Relaxed structures: Pnnm Zr2Se(010) on Pnma LaAsTe(100)

3 cells of Zr2Se(010) on 3 of LaAsTe(100), with [001] along [001]; the film is strained by −0.9% and −4.5% in the plane and +2.8% along its normal. The learned potential PET-MAD placed the film on the substrate, for up to three pairs of terminations. DFT then relaxed up to 6 Å on each side of the interface, with the rest of the substrate held and the rest of the film rigid, and the same atoms of each slab alone.

The interface (36 As, 36 La, 36 Se, 36 Te and 72 Zr atoms), relaxed in r2SCAN+rVV10:
216
Lattice="0 10.3601 0 -12.5501 0 0 0 0 53.76" pbc="T T F"
La -11.511 6.822 6.738
La -7.327 6.822 6.738
La -3.144 6.822 6.738
Te -9.421 8.959 7.537
Te -5.237 8.959 7.537
Te -1.054 8.959 7.537
As -9.422 4.862 7.836
As -5.239 4.862 7.836
As -1.055 4.862 7.836
Te -11.498 1.614 9.242
Te -7.314 1.614 9.242
Te -3.131 1.614 9.242
As -11.509 5.607 9.263
As -7.326 5.607 9.263
As -3.143 5.607 9.263
La -11.516 8.918 10.235
La -7.332 8.918 10.235
La -3.149 8.918 10.235
La -9.408 3.507 10.648
La -5.225 3.507 10.648
La -1.042 3.507 10.648
Te -9.417 6.813 11.631
Te -5.234 6.813 11.631
Te -1.05 6.813 11.631
As -9.428 0.432 11.736
As -5.245 0.432 11.736
As -1.062 0.432 11.736
Te -11.504 3.619 13.135
Te -7.321 3.619 13.135
Te -3.138 3.619 13.135
As -11.504 9.961 13.104
As -7.321 9.961 13.104
As -3.138 9.961 13.104
La -11.504 6.795 14.17
La -7.321 6.795 14.17
La -3.138 6.795 14.17
La -9.413 1.615 14.591
La -5.229 1.615 14.591
La -1.046 1.615 14.591
Te -9.413 8.799 15.626
Te -5.229 8.799 15.626
Te -1.046 8.799 15.626
As -9.413 4.78 15.657
As -5.229 4.78 15.657
As -1.046 4.78 15.657
Te -11.504 1.561 17.084
Te -7.321 1.561 17.084
Te -3.138 1.561 17.084
As -11.504 5.58 17.053
As -7.321 5.58 17.053
As -3.138 5.58 17.053
La -11.504 8.745 18.119
La -7.321 8.745 18.119
La -3.138 8.745 18.119
La -9.413 3.565 18.54
La -5.229 3.565 18.54
La -1.046 3.565 18.54
As -9.413 0.4 19.606
As -5.229 0.4 19.606
As -1.046 0.4 19.606
Te -9.413 6.741 19.575
Te -5.229 6.741 19.575
Te -1.046 6.741 19.575
Te -11.504 3.619 21.033
Te -7.321 3.619 21.033
Te -3.138 3.619 21.033
As -11.504 9.961 21.002
As -7.321 9.961 21.002
As -3.138 9.961 21.002
La -11.504 6.795 22.068
La -7.321 6.795 22.068
La -3.138 6.795 22.068
La -9.413 1.615 22.489
La -5.229 1.615 22.489
La -1.046 1.615 22.489
Te -9.413 8.799 23.524
Te -5.229 8.799 23.524
Te -1.046 8.799 23.524
As -9.413 4.78 23.555
As -5.229 4.78 23.555
As -1.046 4.78 23.555
As -7.314 5.536 24.915
Te -3.152 1.601 25.017
As -11.565 5.643 24.979
As -3.146 5.607 25.013
Te -11.521 1.592 25.061
Te -7.37 1.605 25.078
La -7.275 8.455 25.971
La -3.132 8.649 26.015
La -11.499 8.715 26.112
La -5.26 3.687 26.412
La -1.048 3.676 26.362
La -9.458 3.789 26.397
As -8.966 0.438 26.954
As -5.126 0.348 27.421
Te -5.142 6.674 27.444
Te -1.079 6.699 27.465
As -1.235 0.285 27.593
Te -9.467 6.82 27.58
As -7.226 9.949 28.571
Te -7.402 3.761 28.788
As -11.888 9.738 29.128
As -3.254 9.815 29.07
Te -11.612 4.058 29.233
La -9.487 1.437 29.677
La -1.34 1.77 29.995
La -5.346 1.679 30.056
Te -3.57 4.45 30.34
Zr -11.689 6.491 31.573
Zr -11.775 9.961 31.738
Se -7.042 6.54 31.769
Zr -11.652 3.146 31.92
Se -7.032 10.008 31.904
Se -7.025 3.04 32.11
Zr -2.731 6.494 32.272
Zr -2.78 10.002 32.289
Zr -9.027 4.796 32.449
Zr -9.043 8.249 32.378
Zr -8.989 1.342 32.67
Zr -2.873 3.028 32.774
Se -0.796 1.349 33.147
Se -0.789 8.224 33.078
Se -0.753 4.822 33.201
Zr -5.373 4.87 33.171
Zr -5.372 8.229 33.162
Zr -5.433 1.248 33.399
Se -10.355 6.525 34.005
Se -10.357 9.926 34.087
Se -10.321 3.091 34.186
Zr -7.622 6.536 34.679
Zr -7.599 3.122 34.831
Zr -7.627 9.894 34.761
Zr -2.768 8.218 35.124
Se -4.765 3.083 35.239
Zr -2.759 4.868 35.207
Zr -2.751 1.245 35.259
Zr -0.214 3.077 35.34
Se -4.873 6.531 35.295
Zr -0.192 6.54 35.302
Zr -0.207 9.94 35.291
Se -4.858 9.901 35.359
Zr -9.877 8.219 36.13
Zr -9.87 1.312 36.156
Zr -9.873 4.834 36.157
Zr -6.161 4.79 36.945
Zr -6.158 1.338 36.951
Zr -6.22 8.216 36.976
Se -11.217 3.066 37.809
Zr -3.331 3.05 37.788
Se -11.217 6.519 37.809
Zr -3.331 6.504 37.788
Se -11.217 9.973 37.809
Zr -3.331 9.957 37.788
Zr -0.755 1.349 37.864
Zr -0.755 4.802 37.864
Zr -0.755 8.256 37.864
Zr -8.452 3.043 38.378
Zr -8.452 6.497 38.378
Zr -8.452 9.95 38.378
Se -5.749 3.063 39.012
Se -5.749 6.516 39.012
Se -5.749 9.97 39.012
Zr -10.612 1.323 39.85
Zr -10.612 4.776 39.85
Zr -10.612 8.229 39.85
Se -2.79 1.32 39.906
Se -2.79 4.773 39.906
Se -2.79 8.227 39.906
Zr -7.077 1.33 40.65
Zr -0.804 3.054 40.578
Zr -7.077 4.784 40.65
Zr -0.804 6.508 40.578
Zr -7.077 8.237 40.65
Zr -0.804 9.961 40.578
Se -9.065 3.051 41.316
Se -9.065 6.505 41.316
Se -9.065 9.958 41.316
Zr -4.333 3.041 41.371
Zr -4.333 6.495 41.371
Zr -4.333 9.948 41.371
Se -12.018 1.325 42.186
Se -12.018 4.778 42.186
Se -12.018 8.231 42.186
Zr -2.166 1.319 42.795
Zr -2.166 4.772 42.795
Zr -2.166 8.225 42.795
Se -4.93 1.32 43.401
Zr -7.023 3.047 43.386
Se -4.93 4.773 43.401
Zr -7.023 6.501 43.386
Se -4.93 8.226 43.401
Zr -7.023 9.954 43.386
Zr -9.619 1.323 43.46
Zr -9.619 4.776 43.46
Zr -9.619 8.229 43.46
Zr -12.438 3.048 44.259
Zr -12.438 6.501 44.259
Zr -12.438 9.954 44.259
Zr -3.547 3.044 44.996
Zr -3.547 6.498 44.996
Zr -3.547 9.951 44.996
Zr -6.41 1.321 45.865
Zr -9.067 3.049 45.907
Zr -6.41 4.775 45.865
Zr -9.067 6.503 45.907
Zr -6.41 8.228 45.865
Zr -9.067 9.956 45.907
Se -11.187 1.323 46.034
Se -11.187 4.776 46.034
Se -11.187 8.23 46.034
Zr -1.408 1.32 46.366
Zr -1.408 4.773 46.366
Zr -1.408 8.227 46.366
Se -3.993 1.321 47.085
Se -3.993 4.775 47.085
Se -3.993 8.228 47.085

The strained slab of Pnnm Zr2Se(010) alone (36 Se and 72 Zr atoms), relaxed in r2SCAN+rVV10:
108
Lattice="0 10.3601 0 -12.5501 0 0 0 0 28.8" pbc="T T F"
Se -7.239 3.046 6.708
Se -7.239 6.499 6.708
Se -7.239 9.953 6.708
Zr -11.836 3.048 6.871
Zr -11.836 6.501 6.871
Zr -11.836 9.954 6.871
Zr -9.226 1.32 7.393
Zr -9.226 4.773 7.393
Zr -9.226 8.227 7.393
Zr -3.014 3.046 7.769
Zr -3.013 6.5 7.769
Zr -3.014 9.953 7.769
Zr -5.637 1.319 8.107
Zr -5.637 4.772 8.107
Zr -5.637 8.225 8.107
Se -0.888 1.321 8.231
Se -0.888 4.775 8.231
Se -0.888 8.228 8.231
Se -10.43 3.046 9.1
Se -10.43 6.5 9.1
Se -10.43 9.953 9.1
Zr -7.691 3.045 9.658
Zr -7.691 6.498 9.658
Zr -7.691 9.952 9.658
Se -4.902 3.044 10.117
Se -4.902 6.498 10.117
Se -4.902 9.951 10.117
Zr -2.86 1.318 10.258
Zr -2.86 4.771 10.258
Zr -2.86 8.225 10.258
Zr -0.276 3.051 10.355
Zr -0.276 6.505 10.355
Zr -0.276 9.958 10.355
Zr -9.898 1.32 11.137
Zr -9.898 4.773 11.137
Zr -9.898 8.227 11.137
Zr -6.193 1.318 11.876
Zr -6.193 4.771 11.876
Zr -6.193 8.224 11.876
Zr -0.774 1.337 12.849
Zr -3.351 3.038 12.773
Se -11.236 3.053 12.794
Zr -0.774 4.79 12.849
Se -11.236 6.507 12.794
Zr -3.351 6.492 12.773
Zr -0.774 8.243 12.849
Zr -3.351 9.945 12.773
Se -11.236 9.96 12.794
Zr -8.472 3.031 13.364
Zr -8.472 6.484 13.364
Zr -8.472 9.938 13.364
Se -5.768 3.051 13.997
Se -5.768 6.504 13.997
Se -5.768 9.957 13.997
Zr -10.632 1.31 14.835
Zr -10.632 4.764 14.835
Zr -10.632 8.217 14.835
Se -2.81 1.308 14.891
Se -2.81 4.761 14.891
Se -2.81 8.214 14.891
Zr -7.096 1.318 15.635
Zr -0.823 3.042 15.563
Zr -7.096 4.771 15.635
Zr -0.823 6.495 15.563
Zr -7.096 8.225 15.635
Zr -0.823 9.949 15.563
Se -9.085 3.039 16.301
Se -9.085 6.493 16.301
Se -9.085 9.946 16.301
Zr -4.352 3.029 16.356
Zr -4.352 6.482 16.356
Zr -4.352 9.936 16.356
Se -12.037 1.312 17.171
Se -12.037 4.766 17.171
Se -12.037 8.219 17.171
Zr -2.185 1.306 17.781
Zr -2.185 4.76 17.781
Zr -2.185 8.213 17.781
Zr -9.638 1.31 18.446
Se -4.949 1.307 18.386
Zr -7.043 3.035 18.372
Zr -9.638 4.764 18.446
Se -4.949 4.761 18.386
Zr -7.043 6.489 18.372
Zr -9.638 8.217 18.446
Se -4.949 8.214 18.386
Zr -7.043 9.942 18.372
Zr -12.457 3.035 19.244
Zr -12.457 6.489 19.244
Zr -12.457 9.942 19.244
Zr -3.566 3.032 19.982
Zr -3.566 6.485 19.982
Zr -3.566 9.939 19.982
Zr -6.43 1.309 20.851
Zr -9.087 3.037 20.893
Zr -6.43 4.763 20.851
Zr -9.087 6.49 20.893
Zr -6.43 8.216 20.851
Zr -9.087 9.944 20.893
Se -11.207 1.311 21.02
Se -11.207 4.764 21.02
Se -11.207 8.217 21.02
Zr -1.428 1.308 21.351
Zr -1.428 4.761 21.351
Zr -1.428 8.214 21.351
Se -4.012 1.309 22.07
Se -4.012 4.763 22.07
Se -4.012 8.216 22.07

The interface (36 As, 36 La, 36 Se, 36 Te and 72 Zr atoms), relaxed in r2SCAN+rVV10:
216
Lattice="0 10.3601 0 -12.5501 0 0 0 0 53.76" pbc="T T F"
La -11.511 6.822 6.874
La -7.327 6.822 6.874
La -3.144 6.822 6.874
Te -9.421 8.959 7.673
Te -5.237 8.959 7.673
Te -1.054 8.959 7.673
As -9.422 4.862 7.973
As -5.239 4.862 7.973
As -1.055 4.862 7.973
Te -11.498 1.614 9.378
Te -7.314 1.614 9.378
Te -3.131 1.614 9.378
As -11.509 5.607 9.4
As -7.326 5.607 9.4
As -3.143 5.607 9.4
La -11.516 8.918 10.372
La -7.332 8.918 10.372
La -3.149 8.918 10.372
La -9.408 3.507 10.785
La -5.225 3.507 10.785
La -1.042 3.507 10.785
Te -9.417 6.813 11.768
Te -5.234 6.813 11.768
Te -1.05 6.813 11.768
As -9.428 0.432 11.873
As -5.245 0.432 11.873
As -1.062 0.432 11.873
As -11.504 9.961 13.241
As -7.321 9.961 13.241
As -3.138 9.961 13.241
Te -11.504 3.619 13.272
Te -7.321 3.619 13.272
Te -3.138 3.619 13.272
La -11.504 6.795 14.307
La -7.321 6.795 14.307
La -3.138 6.795 14.307
La -9.413 1.615 14.728
La -5.229 1.615 14.728
La -1.046 1.615 14.728
As -9.413 4.78 15.794
As -5.229 4.78 15.794
As -1.046 4.78 15.794
Te -9.413 8.799 15.763
Te -5.229 8.799 15.763
Te -1.046 8.799 15.763
Te -11.504 1.561 17.221
Te -7.321 1.561 17.221
Te -3.138 1.561 17.221
As -11.504 5.58 17.19
As -7.321 5.58 17.19
As -3.138 5.58 17.19
La -11.504 8.745 18.256
La -7.321 8.745 18.256
La -3.138 8.745 18.256
La -9.413 3.565 18.677
La -5.229 3.565 18.677
La -1.046 3.565 18.677
As -9.413 0.4 19.743
As -5.229 0.4 19.743
As -1.046 0.4 19.743
Te -9.413 6.741 19.712
Te -5.229 6.741 19.712
Te -1.046 6.741 19.712
As -11.504 9.961 21.139
As -7.321 9.961 21.139
As -3.138 9.961 21.139
Te -11.504 3.619 21.17
Te -7.321 3.619 21.17
Te -3.138 3.619 21.17
La -11.504 6.795 22.205
La -7.321 6.795 22.205
La -3.138 6.795 22.205
La -9.413 1.615 22.626
La -5.229 1.615 22.626
La -1.046 1.615 22.626
As -9.413 4.78 23.692
As -5.229 4.78 23.692
As -1.046 4.78 23.692
Te -9.413 8.799 23.661
Te -5.229 8.799 23.661
Te -1.046 8.799 23.661
As -7.322 5.525 25.009
As -3.109 5.589 25.116
Te -3.151 1.598 25.163
Te -11.499 1.672 25.201
Te -7.363 1.738 25.214
As -11.649 5.691 25.211
La -7.256 8.405 26.106
La -3.141 8.624 26.091
La -11.481 8.827 26.204
La -1.103 3.638 26.617
La -5.21 3.758 26.629
La -9.45 3.894 26.577
As -8.804 0.449 27.002
As -5.157 0.371 27.36
Te -0.995 6.719 27.413
As -1.185 0.295 27.718
Te -5.142 6.761 27.679
Te -9.531 6.862 27.663
As -7.173 9.941 28.698
As -3.297 9.859 28.901
Te -7.338 3.772 29.111
Te -3.319 4.03 29.38
As -12.058 9.767 29.395
Te -11.821 3.931 29.462
La -9.679 1.456 29.62
La -5.284 1.588 30.066
La -1.472 1.607 30.345
Se -9.161 6.576 31.592
Se -9.117 9.936 31.719
Se -9.153 3.183 31.853
Zr -11.752 6.532 32.085
Zr -11.78 9.908 32.119
Zr -11.746 3.297 32.339
Zr -4.053 4.846 32.294
Zr -4.107 8.348 32.545
Se -1.962 6.61 32.604
Zr -6.71 6.589 32.734
Se -1.979 10.075 32.688
Zr -6.692 3.224 32.792
Se -1.974 3.166 32.843
Zr -4.18 1.448 32.903
Zr -6.696 10.031 32.873
Zr -9.593 1.376 33.742
Zr -9.573 4.928 33.75
Zr -9.594 8.273 33.716
Zr -0.689 1.398 34.42
Zr -0.719 4.927 34.441
Zr -0.718 8.31 34.39
Zr -3.555 6.599 35.157
Zr -3.562 10.011 35.23
Zr -6.141 1.418 35.346
Se -8.22 3.152 35.34
Zr -3.554 3.182 35.255
Zr -6.117 4.881 35.279
Se -8.195 6.599 35.344
Zr -6.126 8.312 35.305
Se -8.216 10.029 35.337
Zr -11.001 3.143 35.854
Zr -11.007 6.619 35.857
Zr -11.001 10.024 35.853
Se -1.146 3.152 36.483
Se -1.167 6.619 36.489
Se -1.15 10.042 36.475
Zr -8.832 1.418 37.339
Zr -8.832 4.871 37.339
Zr -8.832 8.325 37.339
Se -4.102 1.41 37.391
Se -4.102 4.863 37.391
Se -4.102 8.317 37.391
Zr -12.369 1.421 38.139
Zr -6.09 3.145 38.059
Zr -12.369 4.874 38.139
Zr -6.09 6.598 38.059
Zr -12.369 8.328 38.139
Zr -6.09 10.052 38.059
Se -10.377 3.14 38.803
Se -10.377 6.593 38.803
Se -10.377 10.047 38.803
Zr -2.558 3.138 38.852
Zr -2.558 6.591 38.852
Zr -2.558 10.045 38.852
Se -7.416 1.425 39.7
Se -7.416 4.878 39.7
Se -7.416 8.332 39.7
Zr -4.71 1.41 40.333
Zr -4.71 4.864 40.333
Zr -4.71 8.317 40.333
Zr -12.409 3.167 40.849
Zr -12.409 6.62 40.849
Zr -12.409 10.073 40.849
Zr -9.835 1.418 40.924
Se -1.947 1.425 40.895
Zr -9.835 4.872 40.924
Se -1.947 4.878 40.895
Zr -9.835 8.325 40.924
Se -1.947 8.332 40.895
Zr -6.943 3.166 41.756
Zr -6.943 6.619 41.756
Zr -6.943 10.072 41.756
Zr -3.305 3.151 42.527
Zr -3.305 6.604 42.527
Zr -3.305 10.057 42.527
Zr -0.379 1.434 43.368
Zr -10.33 3.155 43.39
Zr -0.379 4.887 43.368
Zr -10.33 6.608 43.39
Zr -0.379 8.34 43.368
Zr -10.33 10.062 43.39
Se -8.277 1.43 43.526
Se -8.277 4.883 43.526
Se -8.277 8.337 43.526
Zr -5.49 1.432 44.001
Zr -5.49 4.885 44.001
Zr -5.49 8.338 44.001
Se -2.774 1.424 44.557
Se -2.774 4.878 44.557
Se -2.774 8.331 44.557
Se -12.24 3.157 45.513
Zr -7.521 3.159 45.512
Se -12.24 6.611 45.513
Zr -7.521 6.613 45.512
Se -12.24 10.064 45.513
Zr -7.521 10.066 45.512
Zr -10.147 1.433 45.809
Zr -10.147 4.886 45.809
Zr -10.147 8.339 45.809
Zr -4.007 3.153 46.224
Zr -4.007 6.607 46.224
Zr -4.007 10.06 46.224
Zr -1.38 1.43 46.756
Zr -1.38 4.884 46.756
Zr -1.38 8.337 46.756
Se -5.974 1.428 46.971
Se -5.974 4.881 46.971
Se -5.974 8.335 46.971

The strained slab of Pnnm Zr2Se(010) alone (36 Se and 72 Zr atoms), relaxed in r2SCAN+rVV10:
108
Lattice="0 10.3601 0 -12.5501 0 0 0 0 28.8" pbc="T T F"
Se -9.075 3.141 6.69
Se -9.082 6.595 6.704
Se -9.08 10.046 6.701
Zr -11.655 3.139 7.504
Zr -11.655 6.573 7.539
Zr -11.654 10.072 7.53
Se -1.88 3.141 7.63
Se -1.873 6.595 7.642
Se -1.872 10.046 7.635
Zr -4.025 1.411 7.883
Zr -6.652 3.14 7.923
Zr -4.024 4.869 7.883
Zr -6.648 6.6 7.92
Zr -4.018 8.321 7.881
Zr -6.649 10.041 7.92
Zr -9.468 1.417 8.771
Zr -9.469 4.863 8.773
Zr -9.479 8.322 8.779
Zr -0.719 1.418 9.485
Zr -0.718 4.863 9.488
Zr -0.706 8.323 9.493
Zr -3.535 3.138 10.345
Zr -3.536 6.593 10.348
Zr -3.536 10.045 10.348
Zr -6.106 1.412 10.425
Se -8.181 3.141 10.445
Zr -6.106 4.87 10.425
Se -8.186 6.595 10.442
Zr -6.108 8.321 10.428
Se -8.185 10.048 10.442
Zr -10.97 3.14 10.935
Zr -10.972 6.592 10.94
Zr -10.971 10.052 10.94
Se -1.116 3.141 11.58
Se -1.117 6.595 11.575
Se -1.117 10.05 11.576
Zr -8.804 1.415 12.446
Zr -8.804 4.868 12.446
Zr -8.804 8.322 12.446
Se -4.075 1.407 12.498
Se -4.075 4.86 12.498
Se -4.075 8.314 12.498
Zr -12.341 1.418 13.246
Zr -6.062 3.142 13.166
Zr -12.341 4.871 13.246
Zr -6.062 6.595 13.166
Zr -12.341 8.324 13.246
Zr -6.062 10.049 13.166
Se -10.35 3.137 13.909
Se -10.35 6.59 13.909
Se -10.35 10.043 13.909
Zr -2.53 3.135 13.959
Zr -2.53 6.588 13.959
Zr -2.53 10.041 13.959
Se -7.389 1.422 14.806
Se -7.389 4.875 14.806
Se -7.389 8.329 14.806
Zr -4.682 1.407 15.44
Zr -4.682 4.86 15.44
Zr -4.682 8.314 15.44
Zr -9.808 1.415 16.031
Se -1.919 1.422 16.002
Zr -12.381 3.163 15.956
Zr -9.808 4.868 16.031
Se -1.919 4.875 16.002
Zr -12.381 6.617 15.956
Zr -9.808 8.322 16.031
Se -1.919 8.329 16.002
Zr -12.381 10.07 15.956
Zr -6.915 3.162 16.863
Zr -6.915 6.616 16.863
Zr -6.915 10.069 16.863
Zr -3.278 3.147 17.634
Zr -3.278 6.601 17.634
Zr -3.278 10.054 17.634
Zr -0.352 1.43 18.475
Zr -10.302 3.152 18.497
Zr -0.352 4.884 18.475
Zr -10.302 6.605 18.497
Zr -0.352 8.337 18.475
Zr -10.302 10.059 18.497
Se -8.25 1.427 18.633
Se -8.25 4.88 18.633
Se -8.25 8.333 18.633
Zr -5.462 1.428 19.108
Zr -5.462 4.882 19.108
Zr -5.462 8.335 19.108
Se -2.747 1.421 19.664
Se -2.747 4.874 19.664
Se -2.747 8.328 19.664
Se -12.213 3.154 20.619
Zr -7.494 3.156 20.618
Se -12.213 6.607 20.619
Zr -7.494 6.61 20.618
Se -12.213 10.061 20.619
Zr -7.494 10.063 20.618
Zr -10.12 1.429 20.915
Zr -10.12 4.883 20.915
Zr -10.12 8.336 20.915
Zr -3.98 3.15 21.331
Zr -3.98 6.603 21.331
Zr -3.98 10.057 21.331
Zr -1.352 1.427 21.863
Zr -1.352 4.881 21.863
Zr -1.352 8.334 21.863
Se -5.947 1.425 22.078
Se -5.947 4.878 22.078
Se -5.947 8.332 22.078

The interface (36 As, 36 La, 36 Se, 36 Te and 72 Zr atoms), relaxed in r2SCAN+rVV10:
216
Lattice="0 10.3601 0 -12.5501 0 0 0 0 56" pbc="T T F"
La -11.511 6.822 7.128
La -7.327 6.822 7.128
La -3.144 6.822 7.128
Te -9.421 8.959 7.927
Te -5.237 8.959 7.927
Te -1.054 8.959 7.927
As -9.422 4.862 8.226
As -5.239 4.862 8.226
As -1.055 4.862 8.226
Te -11.498 1.614 9.631
Te -7.314 1.614 9.631
Te -3.131 1.614 9.631
As -11.509 5.607 9.653
As -7.326 5.607 9.653
As -3.143 5.607 9.653
La -11.516 8.918 10.625
La -7.332 8.918 10.625
La -3.149 8.918 10.625
La -9.408 3.507 11.038
La -5.225 3.507 11.038
La -1.042 3.507 11.038
Te -9.417 6.813 12.021
Te -5.234 6.813 12.021
Te -1.05 6.813 12.021
As -9.428 0.432 12.126
As -5.245 0.432 12.126
As -1.062 0.432 12.126
Te -11.504 3.619 13.525
Te -7.321 3.619 13.525
Te -3.138 3.619 13.525
As -11.504 9.961 13.494
As -7.321 9.961 13.494
As -3.138 9.961 13.494
La -11.504 6.795 14.56
La -7.321 6.795 14.56
La -3.138 6.795 14.56
La -9.413 1.615 14.981
La -5.229 1.615 14.981
La -1.046 1.615 14.981
As -9.413 4.78 16.047
As -5.229 4.78 16.047
As -1.046 4.78 16.047
Te -9.413 8.799 16.016
Te -5.229 8.799 16.016
Te -1.046 8.799 16.016
As -11.504 5.58 17.443
As -7.321 5.58 17.443
As -3.138 5.58 17.443
Te -11.504 1.561 17.474
Te -7.321 1.561 17.474
Te -3.138 1.561 17.474
La -11.504 8.745 18.509
La -7.321 8.745 18.509
La -3.138 8.745 18.509
La -9.413 3.565 18.93
La -5.229 3.565 18.93
La -1.046 3.565 18.93
As -9.413 0.4 19.996
As -5.229 0.4 19.996
As -1.046 0.4 19.996
Te -9.413 6.741 19.965
Te -5.229 6.741 19.965
Te -1.046 6.741 19.965
Te -11.504 3.619 21.423
Te -7.321 3.619 21.423
Te -3.138 3.619 21.423
As -11.504 9.961 21.392
As -7.321 9.961 21.392
As -3.138 9.961 21.392
La -11.504 6.795 22.458
La -7.321 6.795 22.458
La -3.138 6.795 22.458
La -9.413 1.615 22.879
La -5.229 1.615 22.879
La -1.046 1.615 22.879
As -9.413 4.78 23.945
As -5.229 4.78 23.945
As -1.046 4.78 23.945
Te -9.413 8.799 23.914
Te -5.229 8.799 23.914
Te -1.046 8.799 23.914
As -3.132 5.495 25.212
Te -7.286 1.571 25.383
Te -3.135 1.881 25.379
As -7.326 5.609 25.393
Te -11.533 1.621 25.543
As -11.272 5.68 25.48
La -3.266 8.245 26.431
La -7.292 8.69 26.405
La -11.474 8.761 26.433
La -9.276 3.566 26.816
La -0.993 3.954 26.806
La -5.233 3.755 26.927
As -1.882 0.377 27.046
Te -9.415 6.675 27.62
As -5.318 0.473 27.797
Te -5.412 6.723 28.011
Te -0.88 6.904 28.017
As -9.147 0.226 28.221
As -3.309 9.996 28.966
La -0.464 1.152 29.332
As -7.04 9.882 29.346
Te -11.157 3.741 29.359
Te -2.993 3.661 29.4
Te -7.168 3.803 29.481
As -10.748 9.606 29.906
La -5.056 1.688 30.605
La -8.906 1.66 30.785
Se -0.978 5.864 31.495
Se -1.099 9.188 31.452
Se -0.991 2.302 31.86
Zr -11.499 7.582 31.932
Zr -11.638 4.091 32.145
Zr -11.653 0.474 32.384
Zr -2.577 4.135 32.837
Zr -2.491 7.485 32.989
Zr -2.452 0.513 33.067
Se -10.062 5.789 33.477
Se -10.057 2.335 33.591
Se -10.013 9.158 33.633
Zr -0.306 5.799 34.333
Zr -0.306 9.142 34.366
Zr -0.283 2.376 34.5
Zr -5.181 0.606 34.568
Zr -5.238 4.024 34.623
Zr -5.235 7.475 34.672
Se -3.106 2.341 34.945
Se -3.132 5.748 34.946
Zr -7.759 5.755 34.935
Zr -7.695 2.28 34.957
Se -3.14 9.194 35.001
Zr -7.687 9.259 34.987
Zr -10.576 0.56 35.716
Zr -10.567 4.078 35.706
Zr -10.58 7.465 35.711
Zr -1.756 0.585 36.549
Zr -1.737 7.474 36.537
Zr -1.756 4.048 36.553
Zr -4.615 2.303 37.325
Zr -4.609 5.752 37.329
Zr -4.619 9.213 37.339
Zr -7.188 0.584 37.434
Se -9.277 2.312 37.39
Zr -7.181 4.026 37.406
Se -9.255 5.758 37.406
Zr -7.183 7.486 37.408
Se -9.269 9.21 37.407
Zr -12.023 2.303 37.952
Zr -12.023 5.756 37.952
Zr -12.023 9.209 37.952
Se -2.179 2.317 38.583
Se -2.179 5.77 38.583
Se -2.179 9.223 38.583
Zr -9.872 0.58 39.427
Zr -9.872 4.033 39.427
Zr -9.872 7.486 39.427
Se -5.143 0.572 39.479
Se -5.143 4.025 39.479
Se -5.143 7.479 39.479
Zr -7.13 2.307 40.147
Zr -7.13 5.76 40.147
Zr -7.13 9.214 40.147
Zr -0.859 0.583 40.227
Zr -0.859 4.036 40.227
Zr -0.859 7.489 40.227
Se -11.418 2.302 40.891
Zr -3.599 2.3 40.94
Se -11.418 5.755 40.891
Zr -3.599 5.753 40.94
Se -11.418 9.208 40.891
Zr -3.599 9.206 40.94
Se -8.457 0.587 41.788
Se -8.457 4.04 41.788
Se -8.457 7.493 41.788
Zr -5.75 0.572 42.421
Zr -5.75 4.025 42.421
Zr -5.75 7.479 42.421
Zr -0.91 2.303 42.945
Zr -0.91 5.756 42.945
Zr -0.91 9.21 42.945
Zr -10.887 0.579 42.989
Se -3.004 0.573 42.991
Zr -10.887 4.032 42.989
Se -3.004 4.026 42.991
Zr -10.887 7.486 42.989
Se -3.004 7.48 42.991
Zr -7.987 2.308 43.814
Zr -7.987 5.761 43.814
Zr -7.987 9.215 43.814
Zr -4.34 2.301 44.694
Zr -4.34 5.755 44.694
Zr -4.34 9.208 44.694
Se -9.377 0.578 45.437
Zr -1.484 0.573 45.408
Se -9.377 4.031 45.437
Zr -1.484 4.026 45.408
Se -9.377 7.485 45.437
Zr -1.484 7.479 45.408
Zr -11.496 2.305 45.529
Zr -11.496 5.758 45.529
Zr -11.496 9.212 45.529
Zr -6.576 0.578 46.003
Zr -6.576 4.032 46.003
Zr -6.576 7.485 46.003
Se -3.773 0.575 46.834
Se -3.773 4.029 46.834
Se -3.773 7.482 46.834
Zr -8.682 2.304 47.385
Zr -8.682 5.757 47.385
Zr -8.682 9.21 47.385
Zr -5.409 2.301 48.081
Zr -5.409 5.755 48.081
Zr -5.409 9.208 48.081
Se -7.307 0.574 48.936
Se -7.307 4.027 48.936
Se -7.307 7.481 48.936
